Relaxed structures from a DFT study of Ca on Au's site at the top of the slip by 1/6[11-2] on (111) in Au (Fm-3m)

They can include metastable forms and reference structures, such as a clean host or a free molecule. Learned potentials proposed many of the starting structures, and made any amorphous part.

A guest at one site (Au107Ca), relaxed in r2SCAN with the slip held:
108
Lattice="8.7494 -5.0515 0 0 10.1029 0 0.802 0.4631 21.5242" pbc="T T T"
Au 5.844 -1.689 1.122
Au 8.751 -1.681 1.132
Au 1.456 0.841 1.137
Au 4.375 0.839 1.13
Au 7.292 0.842 1.133
Au 2.914 3.369 1.13
Au 5.822 3.361 1.119
Au 8.747 3.368 1.134
Au 1.459 5.905 1.122
Au 4.375 5.894 1.133
Au 7.291 5.891 1.134
Au 2.919 8.419 1.132
Au 8.75 -3.371 3.511
Au 4.395 -0.855 3.488
Au 7.305 -0.847 3.514
Au 2.91 1.68 3.505
Au 5.824 1.676 3.507
Au 8.752 1.694 3.516
Au 1.458 4.234 3.488
Au 4.364 4.206 3.507
Au 7.27 4.197 3.488
Au 2.919 6.75 3.514
Au 5.843 6.733 3.516
Au 1.456 9.263 3.511
Au 7.324 -2.537 5.913
Au 2.929 -0.01 5.886
Au 5.852 -0.025 5.876
Au 8.761 0.019 5.893
Au 1.456 2.541 5.886
Au 4.346 2.509 5.891
Au 7.265 2.514 5.875
Au 5.81 5.034 5.875
Au 8.736 5.044 5.888
Au 2.904 5.081 5.876
Au 1.465 7.612 5.913
Au 4.397 7.578 5.893
Au 5.853 -1.693 8.293
Au 8.755 -1.653 8.324
Au 4.43 0.823 8.259
Au 7.296 0.832 8.283
Au 8.708 3.325 8.268
Au 2.928 3.425 8.259
Au 5.814 3.357 8.273
Au 1.46 5.915 8.293
Au 4.369 5.902 8.283
Au 7.234 5.878 8.268
Au 2.946 8.408 8.324
Ca 1.454 0.84 8.382
Au 5.178 -0.382 10.749
Au 3.638 2.101 10.685
Au 6.619 2.167 10.733
Au 5.187 4.649 10.733
Au 2.258 4.675 10.749
Au 8.163 4.713 10.704
Au 6.644 -2.906 10.755
Au 8.065 -0.333 10.768
Au 0.806 7.207 10.755
Au 3.744 7.151 10.768
Au 2.312 -0.46 10.861
Au 0.757 2.232 10.861
Au 5.167 -2.057 13.145
Au 6.631 0.485 13.144
Au 5.178 2.99 13.103
Au 8.096 2.997 13.124
Au 0.802 5.503 13.145
Au 3.735 5.5 13.144
Au 6.643 5.513 13.124
Au 8.051 -2.038 13.207
Au 0.8 0.462 13.16
Au 3.73 0.477 13.166
Au 2.278 2.991 13.166
Au 2.261 7.991 13.207
Au 8.087 -3.749 15.529
Au 3.717 -1.219 15.535
Au 6.617 -1.206 15.548
Au 2.257 1.303 15.528
Au 5.182 1.32 15.524
Au 8.097 1.307 15.523
Au 0.802 3.829 15.535
Au 3.734 3.828 15.524
Au 6.637 3.832 15.506
Au 2.264 6.333 15.548
Au 5.18 6.359 15.523
Au 0.796 8.878 15.529
Au 6.634 -2.903 17.905
Au 2.258 -0.378 17.903
Au 5.171 -0.373 17.911
Au 8.093 -0.377 17.908
Au 0.801 2.144 17.903
Au 3.717 2.146 17.899
Au 6.637 2.152 17.898
Au 2.262 4.665 17.911
Au 5.182 4.672 17.898
Au 8.093 4.673 17.899
Au 0.803 7.197 17.905
Au 3.721 7.197 17.908
Au 5.178 -2.061 20.281
Au 8.097 -2.066 20.278
Au 0.801 0.462 20.282
Au 3.715 0.465 20.284
Au 6.636 0.465 20.277
Au 2.26 2.985 20.284
Au 5.173 2.987 20.273
Au 8.092 2.989 20.277
Au 0.804 5.515 20.281
Au 3.72 5.514 20.277
Au 6.635 5.513 20.277
Au 2.259 8.045 20.278

A guest at one site (Au107Ca), relaxed in r2SCAN with the slip held:
108
Lattice="8.7494 -5.0515 0 0 10.1029 0 0.802 0.4631 21.5242" pbc="T T T"
Au 5.835 -1.672 1.134
Au 8.759 -1.691 1.134
Au 1.432 0.827 1.101
Au 4.374 0.844 1.121
Au 7.318 0.826 1.101
Au 2.918 3.366 1.121
Au 5.83 3.366 1.12
Au 8.741 3.36 1.134
Au 1.469 5.889 1.134
Au 4.374 5.925 1.101
Au 7.28 5.89 1.134
Au 2.915 8.431 1.134
Au 8.733 -3.385 3.506
Au 4.376 -0.811 3.528
Au 7.315 -0.847 3.507
Au 2.894 1.671 3.487
Au 5.856 1.67 3.483
Au 8.765 1.666 3.507
Au 1.486 4.195 3.528
Au 4.374 4.236 3.483
Au 7.263 4.193 3.524
Au 2.924 6.758 3.507
Au 5.825 6.758 3.507
Au 1.435 9.256 3.506
Au 7.289 -2.523 5.898
Au 2.9 -0.027 5.901
Au 5.845 -0.029 5.908
Au 8.746 0.002 5.904
Au 1.426 2.525 5.901
Ca 4.383 2.53 5.929
Au 7.326 2.525 5.902
Au 2.898 5.076 5.908
Au 5.85 5.082 5.902
Au 8.749 5.051 5.897
Au 1.46 7.574 5.898
Au 4.374 7.573 5.904
Au 5.819 -1.704 8.312
Au 8.724 -1.662 8.297
Au 4.358 0.807 8.347
Au 1.482 0.856 8.284
Au 7.252 0.862 8.292
Au 2.878 3.371 8.347
Au 5.892 3.402 8.34
Au 8.787 3.383 8.295
Au 4.373 5.849 8.292
Au 1.434 5.892 8.312
Au 7.323 5.918 8.295
Au 2.923 8.386 8.297
Au 2.266 -0.378 10.745
Au 8.096 -0.372 10.747
Au 0.805 2.151 10.745
Au 8.088 4.67 10.746
Au 3.726 7.197 10.747
Au 6.645 -2.914 10.758
Au 5.193 -0.405 10.796
Au 3.717 2.146 10.771
Au 6.629 2.132 10.777
Au 2.246 4.7 10.796
Au 5.161 4.675 10.777
Au 0.799 7.211 10.758
Au 8.096 -2.062 13.141
Au 0.803 0.464 13.131
Au 3.717 0.461 13.145
Au 2.258 2.989 13.145
Au 5.177 2.989 13.147
Au 8.095 2.995 13.144
Au 6.642 5.513 13.144
Au 2.262 8.042 13.141
Au 5.179 -2.078 13.157
Au 6.638 0.458 13.158
Au 0.79 5.524 13.157
Au 3.715 5.519 13.158
Au 8.098 -3.748 15.518
Au 3.719 -1.222 15.52
Au 6.636 -1.224 15.527
Au 2.261 1.305 15.515
Au 5.174 1.307 15.521
Au 8.089 1.309 15.527
Au 0.801 3.832 15.52
Au 3.719 3.828 15.521
Au 6.634 3.83 15.519
Au 2.258 6.359 15.527
Au 5.178 6.351 15.527
Au 0.803 8.887 15.518
Au 6.636 -2.905 17.896
Au 2.259 -0.378 17.894
Au 5.176 -0.374 17.894
Au 8.096 -0.378 17.898
Au 0.802 2.145 17.894
Au 3.718 2.146 17.898
Au 6.633 2.148 17.902
Au 2.264 4.669 17.894
Au 5.176 4.67 17.902
Au 8.089 4.67 17.892
Au 0.802 7.199 17.896
Au 3.72 7.201 17.898
Au 8.093 -2.063 20.276
Au 5.177 -2.048 20.263
Au 0.789 0.456 20.261
Au 3.715 0.464 20.273
Au 6.638 0.463 20.273
Au 2.259 2.985 20.273
Au 5.176 2.988 20.275
Au 8.095 2.987 20.274
Au 0.815 5.508 20.263
Au 3.72 5.517 20.273
Au 6.634 5.517 20.274
Au 2.26 8.041 20.276

A guest at one site (Au107Ca), relaxed in r2SCAN with the slip held:
108
Lattice="8.7494 -5.0515 0 0 10.1029 0 0.802 0.4631 21.5242" pbc="T T T"
Au 5.856 -1.689 1.126
Au 8.776 -1.699 1.144
Au 1.432 0.827 1.096
Au 4.4 0.827 1.095
Au 7.307 0.825 1.126
Au 2.917 3.397 1.095
Au 5.806 3.352 1.143
Au 8.727 3.362 1.126
Au 1.465 5.916 1.126
Au 4.368 5.916 1.126
Au 7.275 5.877 1.126
Au 2.917 8.45 1.144
Au 8.715 -3.367 3.52
Au 4.391 -0.87 3.522
Au 7.291 -0.842 3.521
Ca 2.916 1.684 3.525
Au 5.867 1.684 3.521
Au 8.75 1.683 3.521
Au 1.442 4.237 3.522
Au 4.392 4.239 3.521
Au 7.291 4.21 3.521
Au 2.917 6.735 3.521
Au 5.832 6.736 3.521
Au 1.441 9.231 3.52
Au 7.274 -2.509 5.915
Au 2.917 -0.032 5.949
Au 5.806 0.015 5.898
Au 8.725 0.006 5.918
Au 1.431 2.542 5.949
Au 4.403 2.542 5.948
Au 7.308 2.542 5.916
Au 2.916 5.02 5.898
Au 5.856 5.058 5.916
Au 8.778 5.068 5.898
Au 1.464 7.554 5.915
Au 4.367 7.553 5.918
Au 5.817 -1.68 8.297
Au 8.717 -1.671 8.336
Au 1.464 0.845 8.315
Au 4.374 0.844 8.313
Au 7.281 0.849 8.302
Au 2.918 3.366 8.313
Au 5.869 3.388 8.335
Au 8.763 3.371 8.295
Au 1.454 5.878 8.297
Au 4.376 5.881 8.302
Au 7.301 5.903 8.295
Au 2.911 8.385 8.336
Au 8.091 4.671 10.748
Au 6.64 -2.902 10.752
Au 2.261 -0.379 10.759
Au 5.173 -0.385 10.755
Au 8.087 -0.366 10.771
Au 0.802 2.147 10.759
Au 3.721 2.148 10.755
Au 6.637 2.142 10.765
Au 2.253 4.672 10.755
Au 5.174 4.677 10.765
Au 0.806 7.202 10.752
Au 3.727 7.187 10.771
Au 5.178 -2.064 13.144
Au 8.093 -2.062 13.14
Au 0.803 0.463 13.135
Au 3.718 0.466 13.137
Au 6.63 0.463 13.146
Au 2.263 2.987 13.137
Au 5.175 2.988 13.14
Au 8.094 2.992 13.139
Au 0.802 5.517 13.144
Au 3.716 5.51 13.146
Au 6.638 5.514 13.139
Au 2.261 8.04 13.14
Au 8.094 -3.748 15.513
Au 3.718 -1.215 15.511
Au 6.637 -1.221 15.516
Au 2.26 1.305 15.516
Au 5.174 1.305 15.52
Au 8.094 1.305 15.515
Au 0.806 3.828 15.511
Au 3.718 3.828 15.52
Au 6.631 3.828 15.512
Au 2.262 6.359 15.516
Au 5.177 6.357 15.515
Au 0.801 8.883 15.513
Au 6.635 -2.905 17.893
Au 2.257 -0.378 17.89
Au 5.18 -0.379 17.89
Au 8.106 -0.386 17.881
Au 0.801 2.144 17.89
Au 3.718 2.146 17.892
Au 6.637 2.145 17.891
Au 2.261 4.676 17.89
Au 5.176 4.675 17.891
Au 8.08 4.665 17.88
Au 0.802 7.199 17.893
Au 3.719 7.213 17.881
Au 0.774 0.447 20.241
Au 6.663 0.447 20.241
Au 3.718 5.547 20.241
Au 5.179 -2.051 20.276
Au 8.102 -2.07 20.276
Au 3.718 0.464 20.261
Au 2.261 2.988 20.261
Au 5.175 2.988 20.261
Au 8.085 2.981 20.277
Au 0.813 5.511 20.276
Au 6.624 5.511 20.277
Au 2.259 8.052 20.276

A guest at one site (Au107Ca), relaxed in r2SCAN with the slip held:
108
Lattice="8.7494 -5.0515 0 0 10.1029 0 0.802 0.4631 21.5242" pbc="T T T"
Au 5.833 -1.684 1.14
Au 8.733 -1.656 1.139
Ca 1.459 0.842 1.14
Au 4.408 0.842 1.14
Au 7.292 0.841 1.14
Au 8.732 3.339 1.139
Au 2.934 3.397 1.14
Au 5.833 3.368 1.14
Au 1.458 5.893 1.14
Au 4.374 5.894 1.14
Au 7.258 5.893 1.139
Au 2.932 8.391 1.139
Au 4.348 -0.827 3.517
Au 7.269 -0.836 3.535
Au 5.849 1.7 3.534
Au 8.756 1.662 3.534
Au 1.458 4.179 3.517
Au 4.397 4.216 3.534
Au 7.317 4.224 3.517
Au 2.91 6.713 3.535
Au 5.817 6.752 3.534
Au 8.723 -3.353 3.566
Au 2.943 1.699 3.566
Au 1.458 9.231 3.566
Au 7.263 -2.509 5.944
Au 2.916 0 5.923
Au 5.824 0.007 5.909
Au 8.747 -0.011 5.909
Au 1.458 2.525 5.923
Au 4.403 2.542 5.944
Au 7.302 2.529 5.909
Au 2.918 5.04 5.909
Au 5.841 5.059 5.909
Au 8.751 5.052 5.925
Au 1.459 7.545 5.944
Au 4.364 7.58 5.909
Au 5.819 -1.678 8.312
Au 8.746 -1.684 8.302
Au 1.459 0.842 8.3
Au 4.376 0.845 8.303
Au 7.29 0.842 8.301
Au 2.92 3.367 8.303
Au 5.849 3.377 8.313
Au 8.753 3.365 8.302
Au 1.456 5.878 8.312
Au 4.374 5.892 8.301
Au 7.29 5.898 8.302
Au 2.915 8.416 8.302
Au 2.26 -0.376 10.747
Au 0.804 2.145 10.747
Au 3.717 2.146 10.749
Au 8.094 4.673 10.746
Au 6.635 -2.903 10.751
Au 5.174 -0.376 10.755
Au 8.092 -0.38 10.751
Au 6.636 2.147 10.754
Au 2.262 4.669 10.755
Au 5.178 4.674 10.754
Au 0.803 7.197 10.751
Au 3.717 7.198 10.751
Au 5.179 -2.062 13.133
Au 8.098 -2.066 13.13
Au 0.802 0.463 13.133
Au 3.717 0.464 13.138
Au 6.636 0.462 13.134
Au 2.26 2.987 13.138
Au 5.172 2.986 13.131
Au 8.092 2.989 13.133
Au 0.803 5.516 13.133
Au 3.718 5.516 13.134
Au 6.635 5.513 13.133
Au 2.26 8.046 13.13
Au 8.092 -3.75 15.509
Au 3.722 -1.221 15.508
Au 6.648 -1.228 15.499
Au 2.26 1.305 15.51
Au 5.179 1.303 15.51
Au 8.093 1.305 15.512
Au 0.803 3.834 15.508
Au 3.718 3.833 15.51
Au 6.622 3.823 15.499
Au 2.26 6.371 15.499
Au 5.176 6.356 15.512
Au 0.799 8.883 15.509
Au 6.644 -2.911 17.894
Au 2.26 -0.378 17.879
Au 5.204 -0.395 17.859
Au 8.104 -0.382 17.895
Au 0.803 2.146 17.879
Au 3.716 2.146 17.879
Au 6.627 2.14 17.895
Au 2.26 4.705 17.859
Au 5.167 4.669 17.895
Au 8.065 4.657 17.859
Au 0.8 7.209 17.894
Au 3.721 7.209 17.895
Au 0.776 0.448 20.238
Au 3.744 0.448 20.237
Au 2.26 3.018 20.237
Au 5.2 -2.068 20.268
Au 8.119 -2.078 20.287
Au 6.65 0.447 20.269
Au 5.151 2.974 20.286
Au 8.071 2.983 20.269
Au 0.809 5.537 20.268
Au 3.712 5.536 20.269
Au 6.619 5.498 20.269
Au 2.26 8.071 20.287

A guest at one site (Au107Ca), relaxed in r2SCAN with the slip held:
108
Lattice="8.7494 -5.0515 0 0 10.1029 0 0.802 0.4631 21.5242" pbc="T T T"
Au 8.749 -1.714 1.135
Au 5.859 3.383 1.136
Au 2.89 8.434 1.135
Au 5.81 -1.678 1.153
Au 7.298 0.82 1.153
Au 1.485 0.857 1.184
Au 4.391 0.858 1.153
Au 8.749 3.338 1.185
Au 2.938 3.374 1.153
Au 1.452 5.871 1.153
Au 4.359 5.91 1.153
Au 7.265 5.908 1.185
Au 8.749 -3.369 3.542
Au 7.289 -0.853 3.527
Au 4.366 -0.835 3.527
Au 5.843 1.687 3.526
Au 1.46 4.199 3.527
Au 4.383 4.217 3.526
Au 7.293 4.21 3.543
Au 2.906 6.739 3.527
Au 1.457 9.261 3.542
Au 2.944 1.7 3.562
Au 8.75 1.652 3.563
Au 5.805 6.752 3.563
Au 7.288 -2.526 5.913
Au 2.918 0.003 5.912
Au 5.834 0 5.91
Au 8.749 -0.015 5.923
Au 1.461 2.525 5.912
Au 4.387 2.533 5.923
Au 7.292 2.523 5.912
Au 2.917 5.052 5.91
Au 5.83 5.053 5.912
Au 8.75 5.052 5.911
Au 1.457 7.575 5.913
Au 4.362 7.585 5.923
Au 5.831 -1.685 8.296
Au 8.749 -1.689 8.301
Au 1.459 0.842 8.295
Au 4.375 0.843 8.296
Au 7.293 0.841 8.299
Au 2.917 3.368 8.296
Au 5.837 3.37 8.298
Au 8.749 3.37 8.292
Au 1.457 5.892 8.296
Au 4.375 5.895 8.299
Au 7.293 5.891 8.292
Au 2.912 8.422 8.301
Au 6.64 -2.907 10.739
Au 2.259 -0.377 10.748
Au 5.176 -0.38 10.741
Au 8.095 -0.378 10.744
Au 0.803 2.144 10.748
Au 3.715 2.145 10.742
Au 6.634 2.147 10.744
Au 2.259 4.673 10.741
Au 5.176 4.672 10.744
Au 8.093 4.672 10.745
Au 0.802 7.204 10.739
Au 3.72 7.199 10.744
Au 5.189 -2.07 13.117
Au 8.095 -2.06 13.127
Au 0.801 0.463 13.129
Au 3.721 0.461 13.128
Au 6.634 0.462 13.13
Au 2.26 2.992 13.128
Au 5.164 2.981 13.117
Au 8.09 2.989 13.128
Au 0.802 5.529 13.117
Au 3.718 5.514 13.13
Au 6.634 5.512 13.128
Au 2.263 8.04 13.127
Au 8.094 -3.747 15.498
Au 3.746 -1.237 15.477
Au 6.646 -1.225 15.513
Au 2.259 1.304 15.497
Au 5.169 1.298 15.514
Au 8.092 1.316 15.513
Au 3.708 3.828 15.514
Au 6.607 3.815 15.478
Au 0.802 3.863 15.477
Au 5.185 6.35 15.513
Au 2.262 6.368 15.513
Au 0.802 8.883 15.498
Au 6.661 -2.92 17.905
Au 2.286 -0.394 17.855
Au 5.192 -0.395 17.887
Au 8.1 -0.357 17.887
Au 3.693 2.132 17.904
Au 6.613 2.141 17.887
Au 0.802 2.177 17.855
Au 2.254 4.694 17.887
Au 5.161 4.657 17.887
Au 8.067 4.657 17.856
Au 0.802 7.229 17.905
Au 3.741 7.193 17.887
Au 5.177 -2.063 20.282
Au 8.077 -2.035 20.282
Ca 0.802 0.463 20.282
Au 3.752 0.463 20.282
Au 6.635 0.462 20.282
Au 2.277 3.018 20.282
Au 5.177 2.989 20.282
Au 8.076 2.96 20.282
Au 0.802 5.515 20.282
Au 3.718 5.515 20.282
Au 6.601 5.514 20.282
Au 2.276 8.012 20.282
